Relaxed structures: Y2Fe3Al

One point defect at a time was put into Y2Fe3Al: Al vacancy; Y-on-Fe antisite; H interstitial. The perfect cell has 36 atoms. Its lattice was held, and the atoms relaxed.

Y2Fe3Al (P63/mmc), spin-polarized, relaxed in PBEsol:
{"group": "P6_3/mmc", "cell": {"a": 5.148, "c": 8.335}, "sites": [["Al", "2a", 0, 0, 0], ["Fe", "6h", 0.1729, 0.3459, 0.25], ["Y", "4f", "1/3", "2/3", 0.5665]]}

A neutral Al vacancy in Y2Fe3Al (P63/mmc), 36-atom cell, spin-polarized, relaxed in PBEsol:
{"group": "P-31m", "cell": {"a": 8.917, "c": 8.335}, "sites": [["Al", "1b", 0, 0, 0.5], ["Al", "2c", "1/3", "2/3", 0], ["Al", "2d", "1/3", "2/3", 0.5], ["Fe", "6k", 0, 0.1752, 0.2559], ["Fe", "12l", 0.1602, 0.4937, 0.2488], ["Y", "6k", 0, 0.3288, 0.9346], ["Y", "6k", 0, 0.3337, 0.5667]]}

A neutral Al vacancy in Y2Fe3Al (P63/mmc), 36-atom cell, spin-polarized, relaxed in r2SCAN (doubtful):
{"group": "P-31m", "cell": {"a": 9.173, "c": 8.758}, "sites": [["Al", "1b", 0, 0, 0.5], ["Al", "2c", "1/3", "2/3", 0], ["Al", "2d", "1/3", "2/3", 0.5], ["Fe", "6k", 0, 0.1812, 0.2582], ["Fe", "12l", 0.1608, 0.4948, 0.2481], ["Y", "6k", 0, 0.3317, 0.9348], ["Y", "6k", 0, 0.3352, 0.5666]]}

A neutral Y-on-Fe antisite in Y2Fe3Al (P63/mmc), 36-atom cell, spin-polarized, relaxed in PBEsol:
{"group": "Amm2", "cell": {"a": 8.335, "b": 15.444, "c": 8.917}, "sites": [["Al", "4c", 0.2695, 0, 0.3416], ["Al", "8f", 0.2578, 0.1673, 0.8355], ["Fe", "2b", 0.5, 0, 0.5191], ["Fe", "4d", 0, 0.0882, 0.4284], ["Fe", "4d", 0, 0.0977, 0.9021], ["Fe", "4d", 0, 0.1668, 0.6622], ["Fe", "4d", 0, 0.2461, 0.4183], ["Fe", "4e", 0.5, 0.0806, 0.7474], ["Fe", "4e", 0.5, 0.0904, 0.243], ["Fe", "4e", 0.5, 0.1692, 0.0087], ["Fe", "4e", 0.5, 0.2477, 0.2475], ["Y", "2a", 0, 0, 0.1403], ["Y", "4c", 0.1827, 0, 0.6707], ["Y", "4c", 0.3276, 0, 0.9924], ["Y", "8f", 0.1909, 0.1725, 0.1674], ["Y", "8f", 0.3182, 0.1647, 0.5012]]}

A neutral Y-on-Fe antisite in Y2Fe3Al (P63/mmc), 36-atom cell, spin-polarized, relaxed in r2SCAN (doubtful):
{"group": "Amm2", "cell": {"a": 8.758, "b": 15.889, "c": 9.173}, "sites": [["Al", "4c", 0.2328, 0, 0.3265], ["Al", "8f", 0.2432, 0.1665, 0.8308], ["Fe", "2a", 0, 0, 0.1525], ["Fe", "4d", 0, 0.08, 0.9181], ["Fe", "4d", 0, 0.0897, 0.4219], ["Fe", "4d", 0, 0.1696, 0.6596], ["Fe", "4d", 0, 0.2481, 0.4193], ["Fe", "4e", 0.5, 0.09, 0.2346], ["Fe", "4e", 0.5, 0.0994, 0.7662], ["Fe", "4e", 0.5, 0.1662, 0.0067], ["Fe", "4e", 0.5, 0.2468, 0.249], ["Y", "2b", 0.5, 0, 0.5217], ["Y", "4c", 0.1723, 0, 0.6712], ["Y", "4c", 0.3148, 0, 0.9974], ["Y", "8f", 0.1817, 0.1645, 0.166], ["Y", "8f", 0.3053, 0.1732, 0.4994]]}

A neutral H interstitial in Y2Fe3Al (P63/mmc), 36-atom cell, spin-polarized, relaxed in PBEsol:
{"group": "P31m", "cell": {"a": 8.917, "c": 8.335}, "sites": [["Al", "3c", 0, 0.3342, 0.4973], ["Al", "3c", 0, 0.3346, 0.0051], ["Fe", "3c", 0, 0.1787, 0.752], ["Fe", "3c", 0, 0.5074, 0.2512], ["Fe", "6d", 0.1586, 0.8257, 0.2508], ["Fe", "6d", 0.1718, 0.5053, 0.7514], ["H", "1a", 0, 0, 0.6926], ["Y", "1a", 0, 0, 0.0629], ["Y", "1a", 0, 0, 0.4283], ["Y", "2b", "1/3", "2/3", 0.0682], ["Y", "2b", "1/3", "2/3", 0.4346], ["Y", "3c", 0, 0.667, 0.9345], ["Y", "3c", 0, 0.6673, 0.5678]]}

A neutral H interstitial in Y2Fe3Al (P63/mmc), 36-atom cell, spin-polarized, relaxed in r2SCAN (doubtful):
{"group": "P31m", "cell": {"a": 9.173, "c": 8.758}, "sites": [["Al", "3c", 0, 0.3323, 0.5002], ["Al", "3c", 0, 0.3328, 0.0022], ["Fe", "3c", 0, 0.1735, 0.7531], ["Fe", "3c", 0, 0.5047, 0.2512], ["Fe", "6d", 0.1595, 0.8263, 0.2511], ["Fe", "6d", 0.1727, 0.5043, 0.7512], ["H", "1a", 0, 0, 0.6846], ["Y", "1a", 0, 0, 0.0646], ["Y", "1a", 0, 0, 0.4306], ["Y", "2b", "1/3", "2/3", 0.0674], ["Y", "2b", "1/3", "2/3", 0.4357], ["Y", "3c", 0, 0.6649, 0.5652], ["Y", "3c", 0, 0.6653, 0.9369]]}
